Relaxed crystal structures

Lu6FeBi2 (P-62m), relaxed in r2SCAN:
{"group": "P-62m", "cell": {"a": 8.101, "c": 4.12}, "sites": [["Lu", "3f", 0.3874, 0, 0], ["Lu", "3g", 0.7658, 0, 0.5], ["Fe", "1a", 0, 0, 0], ["Bi", "2d", "1/3", "2/3", 0.5]]}

Lu6MnBi2 (P-62m), relaxed in r2SCAN:
{"group": "P-62m", "cell": {"a": 8.031, "c": 4.285}, "sites": [["Lu", "3f", 0.3908, 0, 0], ["Lu", "3g", 0.766, 0, 0.5], ["Mn", "1a", 0, 0, 0], ["Bi", "2d", "1/3", "2/3", 0.5]]}

Lu6FeSb2 (P-62m), relaxed in r2SCAN:
{"group": "P-62m", "cell": {"a": 7.98, "c": 4.09}, "sites": [["Lu", "3f", 0.3933, 0, 0], ["Lu", "3g", 0.7625, 0, 0.5], ["Fe", "1a", 0, 0, 0], ["Sb", "2d", "1/3", "2/3", 0.5]]}

Lu6MnTe2 (P-62m), relaxed in r2SCAN:
{"group": "P-62m", "cell": {"a": 8.036, "c": 4.076}, "sites": [["Lu", "3f", 0.3894, 0, 0], ["Lu", "3g", 0.7619, 0, 0.5], ["Mn", "1a", 0, 0, 0], ["Te", "2d", "1/3", "2/3", 0.5]]}

Lu6FeSn2 (P-62m), relaxed in r2SCAN:
{"group": "P-62m", "cell": {"a": 7.925, "c": 4.209}, "sites": [["Lu", "3f", 0.4011, 0, 0], ["Lu", "3g", 0.7615, 0, 0.5], ["Fe", "1a", 0, 0, 0], ["Sn", "2d", "1/3", "2/3", 0.5]]}

Lu6FePb2 (P-62m), relaxed in r2SCAN:
{"group": "P-62m", "cell": {"a": 7.997, "c": 4.216}, "sites": [["Lu", "3f", 0.3978, 0, 0], ["Lu", "3g", 0.7635, 0, 0.5], ["Fe", "1a", 0, 0, 0], ["Pb", "2d", "1/3", "2/3", 0.5]]}

Lu6MnPb2 (P-62m), relaxed in r2SCAN:
{"group": "P-62m", "cell": {"a": 8.043, "c": 4.259}, "sites": [["Lu", "3f", 0.3976, 0, 0], ["Lu", "3g", 0.7564, 0, 0.5], ["Mn", "1a", 0, 0, 0], ["Pb", "2d", "1/3", "2/3", 0.5]]}

Lu6MnSn2 (P-62m), relaxed in r2SCAN:
{"group": "P-62m", "cell": {"a": 7.978, "c": 4.25}, "sites": [["Lu", "3f", 0.4009, 0, 0], ["Lu", "3g", 0.7543, 0, 0.5], ["Mn", "1a", 0, 0, 0], ["Sn", "2d", "1/3", "2/3", 0.5]]}

Lu6FeTl2 (P-62m), relaxed in r2SCAN:
{"group": "P-62m", "cell": {"a": 8.295, "c": 3.849}, "sites": [["Lu", "3f", 0.3954, 0, 0], ["Lu", "3g", 0.7614, 0, 0.5], ["Fe", "1a", 0, 0, 0], ["Tl", "2d", "1/3", "2/3", 0.5]]}

Lu6MnTl2 (P-62m), relaxed in r2SCAN:
{"group": "P-62m", "cell": {"a": 8.4, "c": 3.833}, "sites": [["Lu", "3f", 0.3926, 0, 0], ["Lu", "3g", 0.7487, 0, 0.5], ["Mn", "1a", 0, 0, 0], ["Tl", "2d", "1/3", "2/3", 0.5]]}

Lu6VSb2 (P-62m), relaxed in r2SCAN:
{"group": "P-62m", "cell": {"a": 8.011, "c": 4.209}, "sites": [["Lu", "3f", 0.3987, 0, 0], ["Lu", "3g", 0.7565, 0, 0.5], ["V", "1a", 0, 0, 0], ["Sb", "2d", "1/3", "2/3", 0.5]]}

Lu6VSb2 (P-62m), relaxed in PBE:
{"group": "P-62m", "cell": {"a": 7.97, "c": 4.268}, "sites": [["Lu", "3f", 0.3911, 0, 0], ["Lu", "3g", 0.7587, 0, 0.5], ["V", "1a", 0, 0, 0], ["Sb", "2d", "1/3", "2/3", 0.5]]}
